Relaxed structures: Pnma LaScO3(100) on Fm-3m PbTe(110)

2 cells of LaScO3(100) on 3 of PbTe(110), with [010] along [1-1-2]; the film is strained by −0.6% and −1.4% in the plane and +0.9% along its normal. The learned potential PET-MAD placed the film on the substrate, for up to three pairs of terminations. DFT then relaxed up to 6 Å on each side of the interface, with the rest of the substrate held and the rest of the film rigid, and the same atoms of each slab alone.

The interface (28 La, 84 O, 30 Pb, 28 Sc and 30 Te atoms), relaxed in r2SCAN+rVV10:
200
Lattice="4.6017 6.5078 0 -9.2034 6.5078 0 0 0 56" pbc="T T F"
Te -6.905 6.439 6.847
Te -2.303 6.439 6.847
Te 2.298 6.439 6.847
Pb -2.302 3.416 7.024
Pb 2.299 3.416 7.024
Pb -2.302 9.924 7.024
Pb -4.602 6.506 8.954
Pb 0 6.506 8.954
Pb 4.601 6.506 8.954
Te -0.003 3.228 9.077
Te -4.604 9.736 9.077
Te -0.003 9.736 9.077
Pb -2.301 3.254 11.488
Pb 2.301 3.254 11.488
Te -6.902 6.508 11.488
Te -2.301 6.508 11.488
Te 2.301 6.508 11.488
Pb -2.301 9.762 11.488
Pb 0 0 13.789
Te -4.602 3.254 13.789
Te 0 3.254 13.789
Pb -4.602 6.508 13.789
Pb 0 6.508 13.789
Te -4.602 9.762 13.789
Pb -2.301 3.254 16.089
Pb 2.301 3.254 16.089
Te -6.902 6.508 16.089
Te -2.301 6.508 16.089
Te 2.301 6.508 16.089
Pb -2.301 9.762 16.089
Pb 0 0 18.39
Te -4.602 3.254 18.39
Te 0 3.254 18.39
Pb -4.602 6.508 18.39
Pb 0 6.508 18.39
Te -4.602 9.762 18.39
Pb -2.301 3.254 20.691
Pb 2.301 3.254 20.691
Te -6.902 6.508 20.691
Te -2.301 6.508 20.691
Te 2.301 6.508 20.691
Pb -2.301 9.762 20.691
Pb 0 0 22.992
Te -4.602 3.254 22.992
Te 0 3.254 22.992
Pb -4.602 6.508 22.992
Pb 0 6.508 22.992
Te -4.602 9.762 22.992
Te 2.318 6.549 25.283
Te -6.88 6.57 25.327
Pb -2.331 9.771 25.281
Pb 2.263 3.314 25.384
Pb -2.345 3.202 25.51
Te -2.252 6.514 25.471
Te -4.58 9.725 27.312
Pb -4.638 6.485 27.354
Pb -4.534 12.628 27.455
Te -4.835 3.489 27.603
Te 0.171 3.133 27.768
Pb -0.005 6.24 27.8
O -1.159 5.673 29.77
O -3.658 11.923 29.787
O 0.961 8.446 29.948
O -5.814 8.794 29.997
La -3.15 4.25 30.459
O 1.887 5.649 30.454
La -7.702 7.632 30.538
O -2.787 8.955 30.611
Sc -2.167 10.889 30.748
Sc 0.223 4.48 30.815
O -5.773 6.183 30.886
Sc 2.444 7.59 30.886
Sc -4.372 7.725 30.869
O -1.264 3.007 31.014
La -5.467 10.842 30.982
La -0.9 7.671 31.094
O -5.035 3.678 31.903
O -3.177 6.291 31.922
O -0.426 0.479 31.958
O 1.393 3.127 31.959
O -0.387 5.354 32.524
O -3.122 11.205 32.507
O 1.472 7.892 32.612
O -4.986 8.496 32.613
La -0.793 2.675 33.42
La -5.393 5.91 33.374
O -1.32 7.928 33.535
O -5.884 11.158 33.476
Sc -2.031 5.979 33.676
Sc -6.614 9.234 33.689
Sc 0.288 9.232 33.699
Sc -4.315 12.493 33.665
O -7.315 7.29 33.837
O -2.717 4.031 33.864
La 1.402 5.982 34.017
La -3.208 9.28 34.001
O -0.828 0.751 34.894
O 1.007 3.357 34.895
O -5.439 4.015 34.882
O -3.613 6.596 34.884
O -0.839 5.654 35.425
O 0.99 8.23 35.422
O -5.441 8.908 35.425
O -3.612 11.484 35.422
La -3.206 4.382 36.336
La -7.807 7.636 36.336
O 1.899 5.651 36.42
O -2.703 8.905 36.42
Sc 0.294 4.347 36.615
Sc -4.308 7.601 36.615
Sc 2.596 7.6 36.613
Sc -2.006 10.854 36.613
O -1.308 3.04 36.808
O -5.91 6.294 36.808
La -0.803 7.566 36.887
La -5.405 10.82 36.887
O -0.392 0.457 37.793
O 1.433 3.042 37.795
O -4.994 3.711 37.793
O -3.169 6.296 37.795
O -0.395 5.338 38.349
O 1.427 7.92 38.345
O -4.997 8.592 38.349
O -3.174 11.173 38.345
La -0.802 2.684 39.259
O 3.294 4.668 39.334
La -5.404 5.938 39.259
O -1.308 7.922 39.334
Sc -2.005 5.974 39.53
Sc -6.607 9.228 39.53
Sc 0.297 9.228 39.528
Sc -4.305 12.482 39.528
O -2.702 4.024 39.725
O -7.304 7.278 39.725
La 1.394 6.01 39.807
La -3.208 9.264 39.807
O -0.837 0.773 40.718
O 0.984 3.353 40.718
O -5.438 4.027 40.718
O -3.617 6.606 40.718
O -0.839 5.654 41.263
O 0.99 8.23 41.259
O -5.441 8.908 41.263
O -3.612 11.484 41.259
La -3.206 4.382 42.173
La -7.807 7.636 42.173
O 1.899 5.651 42.257
O -2.703 8.905 42.257
Sc 0.294 4.347 42.452
Sc -4.308 7.601 42.452
Sc 2.596 7.6 42.451
Sc -2.006 10.854 42.451
O -1.308 3.04 42.646
O -5.91 6.294 42.646
La -0.803 7.566 42.724
La -5.405 10.82 42.724
O -0.392 0.457 43.63
O 1.433 3.042 43.633
O -4.994 3.711 43.63
O -3.169 6.296 43.633
O -0.395 5.338 44.187
O 1.427 7.92 44.182
O -4.997 8.592 44.187
O -3.174 11.173 44.182
La -0.809 2.69 45.054
La -5.41 5.944 45.054
O -1.296 7.914 45.23
O -5.898 11.168 45.23
Sc -1.989 5.952 45.381
Sc -6.59 9.206 45.381
Sc 0.323 9.22 45.38
Sc -4.279 12.474 45.38
O -2.693 4.02 45.577
O -7.294 7.274 45.577
La 1.367 6.032 45.667
La -3.235 9.286 45.667
O -0.874 0.775 46.488
O 0.972 3.385 46.491
O -5.475 4.029 46.488
O -3.629 6.639 46.491
O -0.807 5.604 47.099
O 1.044 8.218 47.094
O -5.409 8.858 47.099
O -3.558 11.472 47.094
La -3.122 4.327 48.097
La -7.723 7.58 48.097
Sc 0.378 4.174 48.214
O 1.767 5.749 48.155
Sc -4.223 7.428 48.214
Sc 2.79 7.582 48.212
O -2.835 9.002 48.155
Sc -1.811 10.836 48.212
La -0.929 7.655 48.465
La -5.531 10.909 48.465
O -1.268 3.013 48.555
O -5.87 6.267 48.555
O 1.821 3.126 49.159
O -2.781 6.38 49.159
O 4.255 6.568 49.158
O -0.347 9.822 49.158

The strained slab of Pnma LaScO3(100) alone (28 La, 84 O and 28 Sc atoms), relaxed in r2SCAN+rVV10:
140
Lattice="4.6017 6.5078 0 -9.2034 6.5078 0 0 0 33.6" pbc="T T F"
O -1.216 5.579 7.173
O 0.949 8.64 7.171
O -5.817 8.833 7.172
O -3.653 11.894 7.171
O 1.867 5.695 7.772
O -2.735 8.949 7.773
La -3.076 4.31 7.871
La -7.677 7.564 7.871
O -1.136 2.938 8.141
Sc 0.223 4.532 8.103
O -5.737 6.191 8.141
Sc 2.416 7.633 8.102
Sc -4.378 7.785 8.104
Sc -2.186 10.886 8.103
La -0.874 7.634 8.246
La -5.476 10.888 8.245
O -0.456 0.476 9.23
O 1.412 3.116 9.23
O -5.057 3.729 9.23
O -3.19 6.37 9.231
O -0.382 5.312 9.834
O 1.477 7.942 9.833
O -4.984 8.566 9.834
O -3.124 11.196 9.833
La -0.765 2.675 10.658
La -5.367 5.929 10.658
O 3.305 4.678 10.773
O -1.297 7.932 10.774
Sc -2.009 6.007 10.948
Sc 0.282 9.245 10.947
Sc -6.611 9.261 10.948
Sc -4.32 12.499 10.947
O -2.706 4.048 11.063
O -7.308 7.302 11.062
La 1.409 6.018 11.274
La -3.192 9.272 11.274
O -0.815 0.776 12.163
O 1.007 3.356 12.162
O -5.416 4.029 12.163
O -3.595 6.609 12.163
O -0.829 5.667 12.689
O 0.999 8.243 12.686
O -5.431 8.921 12.689
O -3.603 11.497 12.686
La -3.196 4.395 13.6
La -7.798 7.649 13.6
O 1.908 5.664 13.684
O -2.693 8.917 13.684
Sc 0.303 4.36 13.879
Sc -4.298 7.614 13.879
Sc 2.605 7.613 13.877
Sc -1.996 10.867 13.877
O -1.299 3.053 14.072
O -5.9 6.306 14.072
La -0.794 7.579 14.151
La -5.396 10.833 14.151
O -0.383 0.469 15.057
O 1.442 3.055 15.06
O -4.985 3.723 15.057
O -3.159 6.308 15.06
O -0.386 5.351 15.613
O 1.437 7.932 15.609
O -4.987 8.605 15.613
O -3.165 11.186 15.609
La -0.793 2.696 16.524
La -5.394 5.95 16.524
O 3.304 4.681 16.599
O -1.298 7.935 16.599
Sc -1.996 5.987 16.795
Sc -6.598 9.241 16.795
Sc 0.306 9.241 16.792
Sc -4.295 12.495 16.792
O -2.693 4.037 16.989
O -7.294 7.291 16.989
La 1.404 6.023 17.071
La -3.198 9.277 17.071
O -0.827 0.786 17.982
O 0.994 3.365 17.983
O -5.429 4.04 17.982
O -3.608 6.619 17.983
O -0.829 5.667 18.527
O 0.999 8.243 18.523
O -5.431 8.921 18.527
O -3.603 11.497 18.523
La -3.196 4.395 19.438
La -7.798 7.649 19.438
O 1.908 5.664 19.521
O -2.693 8.917 19.521
Sc 0.303 4.36 19.716
Sc -4.298 7.614 19.716
Sc 2.605 7.613 19.715
Sc -1.996 10.867 19.715
O -1.299 3.053 19.91
O -5.9 6.306 19.91
La -0.794 7.579 19.988
La -5.396 10.833 19.988
O -0.383 0.469 20.894
O 1.442 3.055 20.897
O -4.985 3.723 20.894
O -3.159 6.308 20.897
O 1.437 7.932 21.447
O -3.165 11.186 21.447
O -0.386 5.351 21.451
O -4.987 8.605 21.451
La -0.799 2.702 22.318
La -5.401 5.956 22.318
O -1.287 7.927 22.494
O -5.888 11.181 22.494
Sc -1.979 5.965 22.645
Sc -6.581 9.218 22.645
Sc 0.332 9.233 22.645
Sc -4.27 12.486 22.645
O -2.683 4.033 22.841
O -7.285 7.287 22.841
La 1.376 6.045 22.932
La -3.226 9.299 22.932
O -0.864 0.788 23.753
O 0.982 3.397 23.756
O -5.466 4.042 23.753
O -3.62 6.651 23.756
O -0.798 5.617 24.363
O 1.053 8.231 24.359
O -5.399 8.871 24.363
O -3.548 11.485 24.359
La -3.112 4.339 25.362
O 1.776 5.761 25.419
La -7.714 7.593 25.362
O -2.825 9.015 25.419
Sc 0.388 4.186 25.478
Sc -4.214 7.44 25.478
Sc 2.8 7.595 25.477
Sc -1.802 10.849 25.477
La -0.92 7.668 25.729
La -5.521 10.921 25.729
O -1.259 3.025 25.819
O -5.86 6.279 25.819
O 1.83 3.139 26.424
O -2.771 6.393 26.424
O 4.264 6.581 26.422
O -0.337 9.835 26.422
